Orthorhombic Ba4Pd8As4Bi3Sb from first principles

This crystal was modelled from BaPd2AsSb (I4/mmm; itself a constructed crystal) by replacing 75% of the Sb by Bi in an ordered pattern.

VASP relaxed the cell in r2SCAN, with PBE PAW potentials (As, Pd, Sb, Ba_sv_GW, Bi_d), a 520 eV cutoff, Gaussian smearing of 0.1 eV. A copy was also relaxed with PBEsol (VASP) and the machine-learned potential PET-OMat-S.

Computing times, on virtual CPUs of a shared AMD EPYC server
Method | k-points | One run
r2SCAN (VASP) | 5×5×5 | 4.2 min on 16 CPUs
PBEsol (VASP) | 5×5×5 | 3.1 min on 12 CPUs
MS-PBEl (VASP) | 5×5×5 | 7.5 min on 8 CPUs
PET-OMat-S | n/a | under 1 s on 1 CPU
One run is the wall time to compute the 20-atom cell from scratch, at fixed geometry with those k-points, plus any analysis of its bands, orbitals and charges, which differs between methods.

The density of states is a broadened average over interpolated bands, and can be 20% or more from the value at the Fermi level itself.

The crystal is orthorhombic (Amm2). Its primitive cell in extended XYZ format, in Å:
20
Lattice="0 0 6.6555 0 -6.644 0 10.7736 -3.322 0" pbc="T T T"
As 5.374 -1.672 4.997
As 5.374 -4.972 1.659
As 5.374 -4.972 4.997
As 5.374 -1.672 1.659
Pd 0.048 -1.594 5.107
Pd 0.048 -5.05 1.548
Pd 0.048 -1.594 1.548
Pd 0.048 -5.05 5.107
Pd 6.348 -6.644 0
Pd 6.356 -3.322 3.328
Pd 4.438 -6.644 3.328
Pd 4.307 -3.322 0
Bi 9.209 -6.644 0
Bi 9.238 -3.322 3.328
Bi 1.586 -6.644 3.328
Sb 1.53 -3.322 0
Ba 2.836 -6.644 0
Ba 2.801 -3.322 3.328
Ba 7.948 -6.644 3.328
Ba 7.906 -3.322 0

Property | r2SCAN | PBEsol | PET-OMat-S
Formation energy (eV/atom) | −0.780 | −0.727 | −0.696
Volume per atom (Å³) | 23.82 | 22.90 | 24.36
Bulk modulus (GPa) | n/a | n/a | 63
Density of states within 0.4 eV of E_F (states/eV per atom) | 0.41 | 0.44 | n/a

It has no band gap in r2SCAN.

At 0 K, PET-OMat-S finds no imaginary vibration in a supercell of 80 atoms.